Relaxed structures: P63/mmc YSF(10-10) on Pnma Sb2Se3(101)

1 cell of YSF(10-10) on 1 of Sb2Se3(101), with [1-210] along [010]; the film is strained by +0.0% and −0.9% in the plane and +0.6% along its normal. The learned potential PET-MAD placed the film on the substrate, for up to three pairs of terminations. DFT then relaxed up to 6 Å on each side of the interface, with the rest of the substrate held and the rest of the film rigid, and the same atoms of each slab alone.

The interface (24 F, 24 S, 24 Sb, 36 Se and 24 Y atoms), relaxed in r2SCAN+rVV10:
132
Lattice="3.9915 0 0 0 16.7098 0 0 0 60.48" pbc="T T F"
Se 2.996 14.915 6.595
Se 0.998 11.791 7.853
Se 0.988 8.284 8.292
Sb 1.002 14.415 8.253
Sb 2.983 6.592 8.752
Se 0.995 4.117 9.716
Sb 2.994 11.035 9.68
Sb 2.987 1.997 10.331
Se 2.996 13.41 10.69
Se 0.995 0.184 11.055
Se 2.987 6.963 11.349
Se 1.001 10.396 11.864
Sb 0.987 5.099 12.095
Se 2.994 2.97 12.726
Sb 0.998 12.845 12.742
Sb 0.998 0.626 13.706
Se 2.994 15.548 13.869
Sb 2.994 9.497 14.207
Se 2.994 12.143 14.584
Se 2.994 6.311 14.778
Se 0.998 9.389 15.999
Se 0.998 3.556 16.193
Sb 0.998 6.202 16.571
Se 0.998 0.151 16.908
Sb 2.994 15.073 17.071
Sb 2.994 2.855 18.036
Se 0.998 12.729 18.051
Sb 2.994 10.597 18.667
Se 2.994 5.293 18.943
Se 0.998 8.777 19.424
Se 2.994 15.53 19.704
Se 0.998 2.304 20.185
Sb 0.998 13.71 20.461
Sb 0.998 4.742 21.093
Se 2.994 11.578 21.077
Sb 0.998 9.234 22.057
Se 2.994 7.446 22.22
Sb 2.994 1.395 22.558
Se 2.994 4.041 22.935
Se 2.994 14.918 23.129
Se 0.998 1.286 24.35
Se 0.998 12.164 24.544
Sb 0.998 14.809 24.922
Se 0.998 8.759 25.259
Sb 2.994 6.971 25.422
Sb 2.994 11.462 26.387
Se 1.253 4.534 26.528
Sb 3.311 2.291 27.234
Se 2.902 13.948 27.153
Se 1.336 0.496 27.971
Se 3.2 7.434 28.1
Se 0.893 11.114 28.557
Sb 1.204 5.636 28.835
Sb 0.863 13.605 29.317
Se 3.38 3.414 29.591
Sb 1.645 1.262 30.72
Sb 2.735 10.325 30.942
Se 2.833 12.952 31.135
Se 3.635 16.218 31.404
F 0.371 4.571 32.226
Se 0.732 10.627 32.68
S 2.435 7.434 32.754
Y 2.371 4.833 33.239
S 2.048 2.063 33.301
Y 0.081 0.441 34.233
Y 0.435 8.292 34.334
F 0.388 5.52 34.5
F 0.224 13.152 34.517
F 2.37 4.338 35.392
S 2.439 10.042 35.414
S 2.117 15.678 35.39
Y 2.245 12.841 35.563
S 0.243 1.866 36.595
Y 0.33 4.61 36.672
F 0.295 12.423 36.795
S 0.326 7.301 36.868
Y 2.259 0.417 37.763
F 2.309 4.624 37.755
Y 2.312 8.852 37.812
F 2.293 13.38 37.757
F 0.301 4.644 38.982
S 0.298 10.261 38.988
Y 0.301 12.998 38.98
S 0.299 15.736 38.987
S 2.292 1.907 40.137
Y 2.296 4.644 40.148
S 2.296 7.381 40.137
F 2.297 12.998 40.146
Y 0.298 0.466 41.316
F 0.301 4.643 41.315
Y 0.298 8.821 41.317
F 0.301 12.999 41.322
F 2.296 4.644 42.491
S 2.294 10.261 42.497
Y 2.297 12.998 42.489
S 2.294 15.736 42.496
S 0.296 1.907 43.645
S 0.301 7.381 43.646
Y 0.301 4.644 43.657
F 0.301 12.998 43.655
Y 2.294 0.466 44.825
F 2.296 4.643 44.824
Y 2.294 8.821 44.826
F 2.297 12.999 44.83
F 0.301 4.644 45.999
S 0.298 10.261 46.005
Y 0.301 12.998 45.997
S 0.299 15.736 46.004
S 2.292 1.907 47.154
Y 2.296 4.644 47.165
S 2.296 7.381 47.154
F 2.297 12.998 47.163
Y 0.299 0.553 48.361
F 0.302 4.297 48.388
Y 0.301 8.757 48.352
F 0.3 12.944 48.411
S 2.296 10.326 49.227
F 2.298 5.203 49.385
S 2.294 15.749 49.443
Y 2.296 13.007 49.487
Y 0.3 4.823 50.601
S 0.298 1.985 50.756
F 0.303 13.378 50.774
S 0.304 7.632 50.855
F 2.3 12.078 51.604
F 2.296 4.674 51.737
Y 2.296 0.306 51.786
Y 2.298 9.502 51.772
Y 0.291 12.952 52.946
S 0.301 15.777 52.992
S 0.303 10.276 53.312
F 2.289 13.18 53.881

The strained slab of P63/mmc YSF(10-10) alone (24 F, 24 S and 24 Y atoms), relaxed in r2SCAN+rVV10:
72
Lattice="3.9915 0 0 0 16.7098 0 0 0 35.84" pbc="T T F"
F 0.296 4.832 7.123
S 2.294 1.931 7.695
S 2.293 7.408 8.029
Y 2.291 4.61 8.067
Y 0.298 1.14 9.219
Y 0.297 8.678 9.199
F 0.299 13.035 9.284
F 0.3 3.779 9.39
F 2.295 5.027 10.242
S 2.293 10.349 10.244
S 2.294 15.994 10.152
Y 2.295 13.192 10.405
Y 0.298 4.675 11.519
S 0.296 7.41 11.541
F 0.3 13.566 11.623
S 0.296 1.992 11.759
Y 2.292 0.416 12.637
F 2.294 4.615 12.596
Y 2.292 8.922 12.628
F 2.294 12.673 12.614
F 0.298 4.657 13.832
S 0.295 10.275 13.838
Y 0.299 13.012 13.83
S 0.296 15.749 13.837
S 2.289 1.92 14.987
Y 2.294 4.657 14.998
S 2.294 7.394 14.987
F 2.294 13.012 14.996
Y 0.296 0.48 16.166
F 0.298 4.657 16.165
Y 0.296 8.835 16.167
F 0.299 13.012 16.172
F 2.294 4.657 17.341
S 2.291 10.275 17.346
Y 2.295 13.012 17.339
S 2.292 15.749 17.346
S 0.293 1.92 18.495
Y 0.298 4.657 18.507
S 0.298 7.394 18.496
F 0.299 13.012 18.505
Y 2.291 0.48 19.674
F 2.294 4.657 19.674
Y 2.292 8.835 19.676
F 2.294 13.012 19.68
F 0.298 4.657 20.849
Y 0.299 13.012 20.847
S 0.295 10.275 20.855
S 0.296 15.749 20.854
S 2.289 1.92 22.004
Y 2.294 4.657 22.015
S 2.294 7.394 22.004
F 2.294 13.012 22.014
Y 0.296 0.566 23.211
F 0.299 4.31 23.238
Y 0.298 8.77 23.202
F 0.298 12.958 23.261
S 2.293 10.34 24.077
F 2.296 5.217 24.235
Y 2.294 13.02 24.337
S 2.292 15.763 24.293
Y 0.297 4.837 25.451
S 0.295 1.999 25.606
F 0.3 13.391 25.624
S 0.302 7.645 25.705
F 2.297 12.091 26.454
Y 2.293 0.32 26.636
F 2.293 4.688 26.587
Y 2.295 9.516 26.622
Y 0.288 12.966 27.796
S 0.298 15.791 27.842
S 0.3 10.29 28.162
F 2.286 13.193 28.731
